Relaxed structures from a DFT study of atomic F adsorbed on hydroxylated bixbyite In2O3(111), with 3.4 bridging OH per nm²

They can include metastable forms and reference structures, such as a clean host or a free molecule. Learned potentials proposed many of the starting structures, and made any amorphous part.

A slab (FH12In48O78, net moment 1 μB), relaxed in r2SCAN+rVV10 with the first 49 atoms held:
139
Lattice="14.3236 0 0 -7.1618 12.4046 0 0 0 28" pbc="T T F"
H 4.276 0.312 5.001
H 11.913 3.546 5
H 5.291 8.563 5
H 0.086 6.326 5.257
H -1.729 9.163 5.256
H 1.632 9.319 5.257
O 4.125 0.157 5.938
O 12.12 3.493 5.937
O 5.232 8.755 5.94
O -0.043 6.332 6.211
O 1.694 9.202 6.211
O -1.659 9.272 6.21
O 3.449 5.996 6.622
O -3.696 6.417 6.621
O 0.241 12.394 6.621
O 8.838 3.029 6.812
O 5.363 3.233 6.812
O 7.277 6.14 6.812
O 10.528 0.131 6.859
O 2.008 3.218 6.858
O 8.942 9.053 6.859
In -1.904 5.331 7.169
In 3.492 8.091 7.17
In -1.595 11.385 7.169
In 3.666 1.933 7.328
In 7.031 1.986 7.265
In 10.812 2.209 7.328
In 9.084 5.096 7.264
In 5.364 5.319 7.264
In 7 8.26 7.328
In -0.003 8.269 7.389
In 1.7 5.216 7.525
In -3.497 8.32 7.525
In 1.79 11.269 7.525
In 0.347 2.245 7.673
In -5.394 10.978 7.673
In 5.04 11.583 7.672
O 1.87 0.644 7.817
O 12.826 1.298 7.816
O 6.782 10.46 7.818
O -0.257 4.351 8.133
O 3.517 10.007 8.134
O -3.268 10.448 8.133
O 5.279 0.783 8.196
O 11.002 4.181 8.196
O 5.197 7.437 8.195
O -1.653 7.294 8.305
O 1.667 7.327 8.305
O -0.021 10.185 8.306
O 7.314 2.258 9.32
O 5.456 4.946 9.322
O 8.722 5.217 9.326
O 10.551 1.847 9.52
O 3.477 2.34 9.521
O 7.452 8.217 9.52
O 1.939 4.886 9.69
O -3.908 8.274 9.687
O 1.96 11.642 9.693
O 0.289 2.018 9.849
O -5.558 11.138 9.848
O 5.25 11.643 9.851
In 2.054 0.869 10.169
In 5.419 1.287 10.204
In 12.531 1.337 10.174
In 10.502 4.053 10.204
In 5.567 7.072 10.203
In 6.884 10.189 10.155
In 0.001 4.139 10.311
In -3.577 10.329 10.308
In 3.556 10.319 10.339
In 8.759 1.204 10.444
In 7.162 4.14 10.364
In 3.819 4.214 10.442
In 1.789 6.936 10.472
In 8.903 6.99 10.459
In -2.053 7.395 10.456
In 0.276 10.482 10.469
O -0.295 6.245 10.781
O 1.9 9.013 10.822
O -1.615 9.527 10.758
O -1.937 3.384 10.943
O 5.202 9.04 10.923
O -3.26 12.384 10.942
O 6.896 0.085 11.132
O 10.839 5.935 11.14
O 3.775 6.385 11.117
O 5.593 3.052 11.361
O 8.885 3.344 11.371
O 7.001 6.04 11.375
O 12.636 0.933 12.319
O 1.647 0.964 12.314
O 7.191 10.479 12.307
O 9.158 0.889 12.447
O 3.321 4.039 12.447
O 0.265 3.933 12.486
O 9.032 7.486 12.465
O -3.872 10.197 12.488
O 3.604 10.629 12.525
O 0.344 10.257 12.691
O 1.516 6.948 12.795
O -1.85 7.62 12.803
In -1.744 9.69 12.95
In -0.332 6.028 12.966
In -1.691 3.043 13.097
In 2.077 9.065 13.109
In 5.383 9.414 13.079
In -3.672 12.331 13.103
In 7.149 12.396 13.216
In 3.511 6.005 13.324
In -3.657 6.347 13.337
In 8.952 2.963 13.445
In 5.243 3.144 13.438
In 0.188 12.4 13.351
In 10.804 0.135 13.506
In 1.88 2.912 13.464
In 7.283 6.272 13.451
In 8.773 9.3 13.468
O 3.902 8.044 13.643
O -2 5.045 13.77
O -1.784 11.619 13.766
O 7.053 2.118 13.857
O 8.967 5.052 13.888
O 5.487 5.198 13.882
O 3.679 1.831 14.018
O 10.88 2.263 14.015
O 6.94 8.291 14.027
O 0.026 1.932 14.405
O -5.496 11.398 14.403
O 5.469 11.458 14.408
O 2.196 4.745 14.681
O -4.101 8.118 14.689
O 1.883 12.053 14.723
F 1.665 9.411 15.074
H 1.834 11.141 15.083
H -0.112 1.938 15.358
H 5.515 11.322 15.361
H -5.418 11.505 15.357
H 2.283 4.776 15.638
H -4.154 8.015 15.643

A slab (FH12In48O78, net moment 1 μB), relaxed in r2SCAN+rVV10 with the first 49 atoms held:
139
Lattice="14.3236 0 0 -7.1618 12.4046 0 0 0 28" pbc="T T F"
H 4.276 0.312 5.001
H 11.913 3.546 5
H 5.291 8.563 5
H 0.086 6.326 5.257
H -1.729 9.163 5.256
H 1.632 9.319 5.257
O 4.125 0.157 5.938
O 12.12 3.493 5.937
O 5.232 8.755 5.94
O -0.043 6.332 6.211
O 1.694 9.202 6.211
O -1.659 9.272 6.21
O 3.449 5.996 6.622
O -3.696 6.417 6.621
O 0.241 12.394 6.621
O 8.838 3.029 6.812
O 5.363 3.233 6.812
O 7.277 6.14 6.812
O 10.528 0.131 6.859
O 2.008 3.218 6.858
O 8.942 9.053 6.859
In -1.904 5.331 7.169
In 3.492 8.091 7.17
In -1.595 11.385 7.169
In 3.666 1.933 7.328
In 7.031 1.986 7.265
In 10.812 2.209 7.328
In 9.084 5.096 7.264
In 5.364 5.319 7.264
In 7 8.26 7.328
In -0.003 8.269 7.389
In 1.7 5.216 7.525
In -3.497 8.32 7.525
In 1.79 11.269 7.525
In 0.347 2.245 7.673
In -5.394 10.978 7.673
In 5.04 11.583 7.672
O 1.87 0.644 7.817
O 12.826 1.298 7.816
O 6.782 10.46 7.818
O -0.257 4.351 8.133
O 3.517 10.007 8.134
O -3.268 10.448 8.133
O 5.279 0.783 8.196
O 11.002 4.181 8.196
O 5.197 7.437 8.195
O -1.653 7.294 8.305
O 1.667 7.327 8.305
O -0.021 10.185 8.306
O 7.326 2.218 9.325
O 5.45 4.935 9.321
O 8.721 5.205 9.322
O 10.55 1.851 9.52
O 3.474 2.331 9.521
O 7.438 8.22 9.534
O 1.942 4.89 9.682
O -3.913 8.282 9.694
O 1.976 11.638 9.696
O 0.295 2.034 9.84
O -5.565 11.132 9.863
O 5.272 11.643 9.852
In 2.043 0.875 10.186
In 5.421 1.261 10.207
In 12.537 1.366 10.156
In 10.491 4.055 10.208
In 5.558 7.059 10.203
In 6.887 10.191 10.21
In 7.156 4.102 10.332
In 0 4.154 10.302
In -3.57 10.343 10.305
In 3.597 10.353 10.344
In 3.812 4.201 10.448
In 8.882 6.987 10.44
In 8.777 1.184 10.476
In 1.791 6.933 10.453
In -2.066 7.403 10.458
In 0.288 10.481 10.457
O -0.303 6.274 10.759
O 1.927 9.034 10.783
O -1.595 9.537 10.767
O -1.941 3.444 10.923
O 5.204 9.022 10.96
O -3.269 12.386 10.953
O 6.892 0.039 11.139
O 3.769 6.391 11.12
O 10.779 5.968 11.17
O 5.597 3.025 11.363
O 8.876 3.321 11.37
O 7.009 5.993 11.352
O 12.659 1.004 12.244
O 1.632 0.954 12.328
O 3.316 4.026 12.447
O 7.152 10.469 12.407
O 9.179 0.812 12.47
O 0.279 3.976 12.455
O 8.981 7.528 12.46
O -3.855 10.198 12.476
O 3.677 10.648 12.576
O 1.483 6.984 12.778
O -1.881 7.634 12.797
O 0.394 10.188 12.808
In -0.342 6.04 12.941
In -1.739 9.697 12.946
In 2.145 9.08 12.964
In -1.678 3.072 13.093
In 5.368 9.314 13.135
In -3.68 12.338 13.121
In 14.265 0.046 13.266
In 3.472 5.993 13.309
In 0.199 12.391 13.34
In 8.988 2.899 13.434
In 5.216 3.084 13.436
In 7.276 6.006 13.421
In -3.652 6.35 13.358
In 10.885 0.208 13.547
In 1.873 2.925 13.471
In 8.805 9.374 13.486
O 3.796 8.035 13.721
O -1.988 5.078 13.776
O 7.096 8.051 13.812
O -1.772 11.616 13.763
O 7.065 2.107 13.868
O 9.023 5.007 13.889
O 5.446 5.136 13.905
O 10.901 2.332 14.014
O 3.658 1.816 14.06
O 0.042 2.064 14.375
O -5.457 11.407 14.419
O 2.17 4.786 14.681
O -4.115 8.131 14.688
O 1.908 11.942 14.711
O 5.502 12.211 14.675
F 5.768 9.793 15.115
H 5.54 11.299 15.065
H -0.172 1.947 15.307
H -5.428 11.492 15.378
H 2.352 4.769 15.625
H -4.253 7.984 15.628
H 1.843 11.986 15.669
